Relaxed crystal structures

Ba2Ti3Nb4O18 (P21/c), relaxed in r2SCAN:
{"group": "P2_1/c", "cell": {"a": 10.034, "b": 9.962, "c": 7.405, "beta": 111.68}, "sites": [["Ba", "4e", 0.2026, 0.0862, 0.5635], ["Ti", "2a", 0, 0, 0], ["Ti", "4e", 0.3766, 0.0142, 0.0898], ["Nb", "4e", 0.1026, 0.7455, 0.348], ["Nb", "4e", 0.486, 0.7264, 0.9898], ["O", "4e", 0.0174, 0.5894, 0.7446], ["O", "4e", 0.0695, 0.1615, 0.1459], ["O", "4e", 0.0972, 0.6658, 0.1216], ["O", "4e", 0.1921, 0.5686, 0.5212], ["O", "4e", 0.298, 0.676, 0.9588], ["O", "4e", 0.3229, 0.1711, 0.9577], ["O", "4e", 0.4063, 0.091, 0.34], ["O", "4e", 0.418, 0.585, 0.3861], ["O", "4e", 0.4919, 0.66, 0.7511]]}

Ba2Hf3Nb4O18 (P21/c), relaxed in r2SCAN:
{"group": "P2_1/c", "cell": {"a": 10.265, "b": 10.262, "c": 7.543, "beta": 111.41}, "sites": [["Ba", "4e", 0.1921, 0.0992, 0.5618], ["Hf", "2a", 0, 0, 0], ["Hf", "4e", 0.3822, 0.0092, 0.1037], ["Nb", "4e", 0.11, 0.7486, 0.351], ["Nb", "4e", 0.4922, 0.728, 0.9862], ["O", "4e", 0.0267, 0.5875, 0.7613], ["O", "4e", 0.0652, 0.171, 0.1504], ["O", "4e", 0.1045, 0.6728, 0.1283], ["O", "4e", 0.1909, 0.5755, 0.5155], ["O", "4e", 0.305, 0.6835, 0.9555], ["O", "4e", 0.3239, 0.1765, 0.9589], ["O", "4e", 0.404, 0.0918, 0.3578], ["O", "4e", 0.422, 0.5885, 0.3829], ["O", "4e", 0.4957, 0.6635, 0.7491]]}

Sr2Ti3Ta4O18 (P21/c), relaxed in r2SCAN:
{"group": "P2_1/c", "cell": {"a": 9.858, "b": 9.928, "c": 7.291, "beta": 112.01}, "sites": [["Sr", "4e", 0.1966, 0.0828, 0.5554], ["Ti", "2a", 0, 0, 0], ["Ti", "4e", 0.3758, 0.0147, 0.0898], ["Ta", "4e", 0.1005, 0.749, 0.355], ["Ta", "4e", 0.4913, 0.7282, 0.9989], ["O", "4e", 0.013, 0.5847, 0.7483], ["O", "4e", 0.0763, 0.1611, 0.1494], ["O", "4e", 0.0933, 0.6649, 0.1202], ["O", "4e", 0.1927, 0.5763, 0.5248], ["O", "4e", 0.2992, 0.6718, 0.9585], ["O", "4e", 0.3154, 0.1691, 0.9495], ["O", "4e", 0.3977, 0.0864, 0.3405], ["O", "4e", 0.4186, 0.5861, 0.3816], ["O", "4e", 0.4992, 0.6627, 0.7527]]}

Ra2Ti3Ta4O18 (P21/c), relaxed in r2SCAN:
{"group": "P2_1/c", "cell": {"a": 10.17, "b": 10.032, "c": 7.359, "beta": 111.11}, "sites": [["Ra", "4e", 0.2023, 0.0874, 0.5625], ["Ti", "2a", 0, 0, 0], ["Ti", "4e", 0.3762, 0.0138, 0.093], ["Ta", "4e", 0.1067, 0.7462, 0.3567], ["Ta", "4e", 0.4847, 0.7315, 0.9944], ["O", "4e", 0.0198, 0.5918, 0.7442], ["O", "4e", 0.0655, 0.1597, 0.1462], ["O", "4e", 0.1026, 0.6714, 0.1214], ["O", "4e", 0.1925, 0.5666, 0.517], ["O", "4e", 0.2983, 0.6773, 0.9538], ["O", "4e", 0.3277, 0.1712, 0.962], ["O", "4e", 0.4094, 0.0914, 0.3421], ["O", "4e", 0.4192, 0.584, 0.3873], ["O", "4e", 0.4875, 0.6636, 0.7481]]}

Ba2Zr3Nb4O18 (P21/c), relaxed in r2SCAN:
{"group": "P2_1/c", "cell": {"a": 10.284, "b": 10.306, "c": 7.543, "beta": 111.2}, "sites": [["Ba", "4e", 0.1923, 0.1, 0.5606], ["Zr", "2a", 0, 0, 0], ["Zr", "4e", 0.3813, 0.0101, 0.1054], ["Nb", "4e", 0.1102, 0.7493, 0.3519], ["Nb", "4e", 0.4912, 0.729, 0.9856], ["O", "4e", 0.0271, 0.5869, 0.7642], ["O", "4e", 0.0652, 0.1717, 0.1505], ["O", "4e", 0.1049, 0.6743, 0.1292], ["O", "4e", 0.1906, 0.5779, 0.5145], ["O", "4e", 0.305, 0.6824, 0.9542], ["O", "4e", 0.3235, 0.1764, 0.9593], ["O", "4e", 0.4036, 0.0924, 0.3611], ["O", "4e", 0.4225, 0.5893, 0.3833], ["O", "4e", 0.4961, 0.6657, 0.7487]]}

Sr2Ti3Nb4O18 (P21/c), relaxed in r2SCAN:
{"group": "P2_1/c", "cell": {"a": 9.826, "b": 9.878, "c": 7.376, "beta": 112.23}, "sites": [["Sr", "4e", 0.1986, 0.0821, 0.5698], ["Ti", "2a", 0, 0, 0], ["Ti", "4e", 0.3773, 0.0142, 0.089], ["Nb", "4e", 0.0988, 0.7465, 0.3445], ["Nb", "4e", 0.4909, 0.7235, 0.992], ["O", "4e", 0.0124, 0.5856, 0.746], ["O", "4e", 0.0757, 0.1628, 0.1471], ["O", "4e", 0.0914, 0.6599, 0.1194], ["O", "4e", 0.1926, 0.5756, 0.5259], ["O", "4e", 0.2989, 0.6725, 0.9603], ["O", "4e", 0.3154, 0.1695, 0.9509], ["O", "4e", 0.3991, 0.087, 0.3391], ["O", "4e", 0.4171, 0.5861, 0.3822], ["O", "4e", 0.5009, 0.6597, 0.7534]]}

Ra2Ti3Nb4O18 (P21/c), relaxed in r2SCAN:
{"group": "P2_1/c", "cell": {"a": 10.149, "b": 10.014, "c": 7.432, "beta": 111.41}, "sites": [["Ra", "4e", 0.2041, 0.0873, 0.5647], ["Ti", "2a", 0, 0, 0], ["Ti", "4e", 0.3766, 0.0139, 0.091], ["Nb", "4e", 0.1047, 0.7448, 0.3488], ["Nb", "4e", 0.4838, 0.7279, 0.9881], ["O", "4e", 0.02, 0.5918, 0.7435], ["O", "4e", 0.0655, 0.1606, 0.1448], ["O", "4e", 0.1, 0.6684, 0.1221], ["O", "4e", 0.1921, 0.5647, 0.519], ["O", "4e", 0.2977, 0.6787, 0.9581], ["O", "4e", 0.3275, 0.1713, 0.9612], ["O", "4e", 0.4106, 0.0933, 0.3402], ["O", "4e", 0.4181, 0.5845, 0.3886], ["O", "4e", 0.4877, 0.6597, 0.7506]]}

Ba2Ti3Ta4O18 (P21/c), relaxed in r2SCAN:
{"group": "P2_1/c", "cell": {"a": 10.055, "b": 9.99, "c": 7.334, "beta": 111.41}, "sites": [["Ba", "4e", 0.201, 0.0863, 0.5603], ["Ti", "2a", 0, 0, 0], ["Ti", "4e", 0.376, 0.0143, 0.0919], ["Ta", "4e", 0.1044, 0.7474, 0.3565], ["Ta", "4e", 0.4867, 0.7304, 0.9958], ["O", "4e", 0.0172, 0.5892, 0.7457], ["O", "4e", 0.0696, 0.1604, 0.1471], ["O", "4e", 0.0996, 0.6692, 0.1214], ["O", "4e", 0.1924, 0.57, 0.5196], ["O", "4e", 0.2985, 0.675, 0.9554], ["O", "4e", 0.3231, 0.1709, 0.9579], ["O", "4e", 0.4053, 0.0896, 0.3416], ["O", "4e", 0.4192, 0.5847, 0.3852], ["O", "4e", 0.4913, 0.6633, 0.7493]]}
